Relaxed structures from a DFT study of CH3F adsorbed on fluorinated α-Al2O3(0001), with 15.3 bridging F per nm²

They can include metastable forms and reference structures, such as a clean host or a free molecule. Learned potentials proposed many of the starting structures, and made any amorphous part.

A slab (Al42CF43H3O42), relaxed in r2SCAN+rVV10 with the first 28 atoms held:
131
Lattice="12.5758 0 0 -6.2879 10.891 0 0 0 23" pbc="T T F"
F 10.91 0.639 5
F 1.387 1.123 5.001
F 3.873 1.349 5.001
F 6.419 2.195 5.001
F 9.472 2.679 5
F -0.618 2.905 5
F 1.928 3.751 5
F 4.981 4.235 5
F 7.466 4.461 5
F -2.563 5.307 5
F 0.489 5.791 5
F 2.975 6.017 5
F 5.521 6.863 5
F -4.002 7.347 5
F -1.516 7.573 5
F 1.03 8.419 5.001
F 4.082 8.903 5
F 6.568 9.129 5
F -3.462 9.975 5
F -0.409 10.459 5
F 2.077 10.684 5
Al 5.391 1.038 5.824
Al 0.899 2.593 5.824
Al 8.984 4.149 5.824
Al 4.492 5.705 5.824
Al 0.001 7.261 5.824
Al -4.49 8.817 5.824
Al 3.594 10.373 5.824
Al 2.695 0.518 6.153
Al 10.781 2.074 6.153
Al 6.289 3.631 6.152
Al 1.797 5.186 6.152
Al -2.694 6.742 6.152
Al 5.39 8.299 6.152
Al 0.899 9.854 6.152
O 4.28 0.077 7.066
O 6.779 0.557 7.066
O 9.605 0.924 7.066
O -0.211 1.632 7.067
O 2.287 2.112 7.066
O 5.114 2.48 7.066
O 7.873 3.188 7.066
O 10.371 3.668 7.065
O 0.622 4.036 7.065
O 3.381 4.744 7.065
O 5.88 5.223 7.066
O 8.706 5.592 7.065
O -1.11 6.3 7.066
O 1.389 6.78 7.066
O 4.215 7.147 7.065
O 6.975 7.856 7.066
O -3.103 8.335 7.065
O -0.276 8.703 7.066
O 2.483 9.412 7.065
O 4.982 9.892 7.067
O -4.768 10.259 7.067
Al 0.001 0 7.89
Al 8.086 1.556 7.881
Al 3.594 3.112 7.878
Al -0.897 4.667 7.879
Al 7.187 6.224 7.881
Al 2.696 7.78 7.88
Al -1.796 9.335 7.879
Al 5.392 1.037 8.425
Al 0.898 2.592 8.425
Al 8.983 4.15 8.425
Al 4.492 5.705 8.425
Al 0.001 7.261 8.425
Al -4.492 8.817 8.426
Al 3.595 10.372 8.427
O 8.363 0.113 9.242
O 11.189 0.482 9.244
O 1.112 0.962 9.243
O 3.871 1.669 9.241
O 6.697 2.038 9.242
O 9.197 2.518 9.24
O -0.622 3.228 9.238
O 2.205 3.593 9.242
O 4.706 4.073 9.242
O 7.463 4.781 9.242
O -2.286 5.152 9.241
O 0.214 5.629 9.242
O 2.971 6.334 9.241
O 5.799 6.705 9.241
O 8.299 7.185 9.241
O -1.519 7.892 9.242
O 1.307 8.261 9.242
O 3.805 8.737 9.239
O 6.566 9.448 9.244
O -3.181 9.817 9.238
O -0.682 10.297 9.242
Al 2.696 0.518 10.153
Al 10.78 2.076 10.158
Al 6.29 3.631 10.162
Al 1.797 5.186 10.161
Al -2.695 6.744 10.162
Al 5.389 8.298 10.163
Al 0.901 9.854 10.163
Al 8.088 1.556 10.476
Al 3.595 3.112 10.473
Al -0.899 4.669 10.473
Al 7.186 6.225 10.476
Al 2.696 7.778 10.476
Al -1.794 9.336 10.474
Al 6.286 10.889 10.497
F 7.058 0.401 11.312
F 9.603 1.245 11.309
F -0.477 1.488 11.298
F 2.567 1.956 11.312
F 5.107 2.798 11.311
F 7.6 3.024 11.311
F -1.928 3.516 11.309
F 0.615 4.352 11.312
F 3.105 4.577 11.313
F 6.159 5.068 11.311
F 8.701 5.912 11.311
F -1.383 6.137 11.31
F 1.666 6.622 11.31
F 4.209 7.459 11.308
F 6.7 7.692 11.31
F -2.824 8.182 11.31
F -0.281 9.023 11.312
F 2.21 9.246 11.31
F 5.244 9.731 11.301
F -4.759 10.571 11.3
F -2.28 10.805 11.309
F 0.037 0.037 13.637
H 0.829 1.899 13.599
H 1.976 0.557 13.885
C 0.982 0.946 14.106
H 0.846 1.059 15.182

A slab (Al42CF43H3O42), relaxed in r2SCAN+rVV10 with the first 28 atoms held:
131
Lattice="12.5758 0 0 -6.2879 10.891 0 0 0 23" pbc="T T F"
F 10.91 0.639 5
F 1.387 1.123 5.001
F 3.873 1.349 5.001
F 6.419 2.195 5.001
F 9.472 2.679 5
F -0.618 2.905 5
F 1.928 3.751 5
F 4.981 4.235 5
F 7.466 4.461 5
F -2.563 5.307 5
F 0.489 5.791 5
F 2.975 6.017 5
F 5.521 6.863 5
F -4.002 7.347 5
F -1.516 7.573 5
F 1.03 8.419 5.001
F 4.082 8.903 5
F 6.568 9.129 5
F -3.462 9.975 5
F -0.409 10.459 5
F 2.077 10.684 5
Al 5.391 1.038 5.824
Al 0.899 2.593 5.824
Al 8.984 4.149 5.824
Al 4.492 5.705 5.824
Al 0.001 7.261 5.824
Al -4.49 8.817 5.824
Al 3.594 10.373 5.824
Al 2.696 0.519 6.153
Al 10.779 2.074 6.153
Al 6.289 3.631 6.153
Al 1.797 5.186 6.152
Al -2.694 6.742 6.152
Al 5.391 8.298 6.152
Al 0.899 9.855 6.153
O 4.28 0.076 7.065
O 6.779 0.557 7.067
O 9.604 0.924 7.067
O -0.211 1.632 7.065
O 2.287 2.112 7.066
O 5.113 2.48 7.066
O 7.873 3.188 7.067
O 10.371 3.668 7.066
O 0.622 4.036 7.066
O 3.381 4.744 7.066
O 5.88 5.224 7.066
O 8.707 5.592 7.065
O -1.11 6.299 7.066
O 1.388 6.779 7.066
O 4.215 7.148 7.065
O 6.975 7.856 7.066
O -3.103 8.336 7.065
O -0.276 8.703 7.066
O 2.483 9.412 7.066
O 4.982 9.891 7.065
O -4.768 10.259 7.066
Al 0 0 7.879
Al 8.085 1.556 7.89
Al 3.594 3.112 7.881
Al -0.898 4.667 7.88
Al 7.187 6.223 7.88
Al 2.696 7.78 7.878
Al -1.796 9.336 7.879
Al 5.392 1.038 8.426
Al 0.9 2.593 8.425
Al 8.982 4.148 8.427
Al 4.492 5.705 8.425
Al 0 7.26 8.425
Al -4.491 8.817 8.425
Al 3.593 10.374 8.425
O 8.362 0.113 9.243
O 11.192 0.482 9.238
O 1.115 0.961 9.241
O 3.871 1.668 9.242
O 6.697 2.037 9.244
O 9.197 2.517 9.244
O -0.62 3.224 9.24
O 2.206 3.594 9.242
O 4.705 4.073 9.241
O 7.462 4.784 9.239
O -2.286 5.149 9.242
O 0.214 5.629 9.242
O 2.972 6.336 9.242
O 5.798 6.708 9.241
O 8.299 7.186 9.242
O -1.52 7.891 9.242
O 1.307 8.261 9.241
O 3.807 8.742 9.242
O 6.565 9.448 9.242
O -3.184 9.817 9.242
O -0.686 10.294 9.238
Al 2.697 0.519 10.162
Al 10.781 2.074 10.158
Al 6.289 3.632 10.163
Al 1.797 5.186 10.162
Al -2.695 6.741 10.163
Al 5.39 8.299 10.161
Al 0.898 9.854 10.154
Al 0.003 0.001 10.473
Al 8.084 1.56 10.497
Al 3.595 3.112 10.476
Al -0.899 4.666 10.476
Al 7.186 6.224 10.476
Al 2.695 7.779 10.472
Al -1.796 9.334 10.474
F 7.045 0.393 11.301
F 9.612 1.227 11.298
F -0.481 1.469 11.309
F 2.566 1.956 11.311
F 5.109 2.8 11.31
F 7.603 3.041 11.301
F -1.926 3.509 11.309
F 0.616 4.355 11.311
F 3.107 4.58 11.311
F 6.153 5.073 11.307
F 8.7 5.911 11.31
F -1.384 6.135 11.311
F 1.667 6.625 11.311
F 4.208 7.47 11.313
F 6.7 7.694 11.31
F -2.824 8.18 11.312
F -0.281 9.02 11.309
F 2.208 9.246 11.312
F 5.259 9.739 11.312
F -4.772 10.578 11.311
F -2.28 10.802 11.31
F 8.107 1.509 13.642
H 3.046 10.791 13.595
H 1.315 10.457 13.898
C 8.434 0.239 14.11
H 8.61 0.303 15.184

A slab (Al42CF43H3O42), relaxed in r2SCAN+rVV10 with the first 28 atoms held:
131
Lattice="12.5758 0 0 -6.2879 10.891 0 0 0 23" pbc="T T F"
F 10.91 0.639 5
F 1.387 1.123 5.001
F 3.873 1.349 5.001
F 6.419 2.195 5.001
F 9.472 2.679 5
F -0.618 2.905 5
F 1.928 3.751 5
F 4.981 4.235 5
F 7.466 4.461 5
F -2.563 5.307 5
F 0.489 5.791 5
F 2.975 6.017 5
F 5.521 6.863 5
F -4.002 7.347 5
F -1.516 7.573 5
F 1.03 8.419 5.001
F 4.082 8.903 5
F 6.568 9.129 5
F -3.462 9.975 5
F -0.409 10.459 5
F 2.077 10.684 5
Al 5.391 1.038 5.824
Al 0.899 2.593 5.824
Al 8.984 4.149 5.824
Al 4.492 5.705 5.824
Al 0.001 7.261 5.824
Al -4.49 8.817 5.824
Al 3.594 10.373 5.824
Al 2.696 0.519 6.153
Al 10.779 2.074 6.152
Al 6.289 3.63 6.153
Al 1.797 5.186 6.152
Al -2.694 6.742 6.152
Al 5.391 8.298 6.151
Al 0.899 9.855 6.153
O 4.28 0.076 7.065
O 6.779 0.557 7.067
O 9.604 0.924 7.067
O -0.211 1.632 7.065
O 2.287 2.112 7.066
O 5.114 2.48 7.066
O 7.873 3.188 7.067
O 10.371 3.668 7.066
O 0.622 4.036 7.066
O 3.381 4.744 7.066
O 5.88 5.224 7.065
O 8.707 5.592 7.065
O -1.11 6.3 7.066
O 1.388 6.779 7.066
O 4.215 7.148 7.065
O 6.975 7.856 7.065
O -3.103 8.336 7.065
O -0.276 8.703 7.066
O 2.483 9.412 7.066
O 4.982 9.891 7.065
O -4.768 10.259 7.066
Al 0 0 7.879
Al 8.085 1.556 7.89
Al 3.595 3.112 7.881
Al -0.898 4.667 7.88
Al 7.187 6.223 7.88
Al 2.696 7.78 7.878
Al -1.796 9.336 7.88
Al 5.392 1.038 8.426
Al 0.901 2.593 8.425
Al 8.982 4.148 8.426
Al 4.492 5.705 8.425
Al 0 7.26 8.425
Al -4.49 8.817 8.425
Al 3.593 10.374 8.425
O 8.362 0.113 9.243
O 11.192 0.482 9.238
O 1.114 0.961 9.241
O 3.871 1.668 9.242
O 6.697 2.037 9.245
O 9.197 2.517 9.243
O -0.62 3.224 9.24
O 2.206 3.594 9.242
O 4.705 4.073 9.241
O 7.462 4.784 9.238
O -2.286 5.149 9.242
O 0.214 5.628 9.242
O 2.972 6.336 9.242
O 5.798 6.708 9.241
O 8.299 7.186 9.242
O -1.52 7.891 9.242
O 1.308 8.262 9.241
O 3.807 8.741 9.242
O 6.565 9.448 9.242
O -3.184 9.817 9.242
O -0.686 10.295 9.239
Al 2.697 0.519 10.162
Al 10.781 2.074 10.156
Al 6.289 3.632 10.162
Al 1.797 5.185 10.162
Al -2.695 6.742 10.163
Al 5.39 8.299 10.161
Al 0.898 9.855 10.156
Al 0.003 0.001 10.472
Al 8.084 1.56 10.497
Al 3.595 3.112 10.476
Al -0.899 4.666 10.476
Al 7.186 6.224 10.475
Al 2.695 7.778 10.472
Al -1.796 9.334 10.475
F 7.05 0.393 11.306
F 9.614 1.226 11.296
F -0.482 1.468 11.31
F 2.566 1.957 11.311
F 5.109 2.8 11.31
F 7.603 3.042 11.299
F -1.925 3.508 11.31
F 0.616 4.354 11.311
F 3.107 4.58 11.311
F 6.153 5.074 11.307
F 8.7 5.911 11.31
F -1.384 6.134 11.311
F 1.667 6.625 11.311
F 4.209 7.47 11.312
F 6.7 7.694 11.31
F -2.824 8.18 11.311
F -0.28 9.018 11.308
F 2.209 9.245 11.313
F 5.26 9.739 11.312
F -4.772 10.578 11.311
F -2.281 10.802 11.31
F 8.167 1.583 13.645
H 2.386 10.515 13.603
H 9.976 0.768 14.04
C 8.919 0.529 14.158
H 8.669 0.41 15.213
